Relaxed crystal structures

Li3PrBi2 (P-3m1), relaxed in PBE:
{"group": "P-3m1", "cell": {"a": 4.717, "c": 7.504}, "sites": [["Li", "1a", 0, 0, 0], ["Li", "2d", "1/3", "2/3", 0.1485], ["Pr", "1b", 0, 0, 0.5], ["Bi", "2d", "1/3", "2/3", 0.756]]}

Cs3AlBi2 (Ibam), relaxed in PBE:
{"group": "Ibam", "cell": {"a": 9.454, "b": 16.469, "c": 7.699}, "sites": [["Al", "4a", 0, 0, 0.25], ["Cs", "4b", 0.5, 0, 0.25], ["Cs", "8j", 0.305, 0.3264, 0], ["Bi", "8j", 0.1725, 0.0853, 0]]}
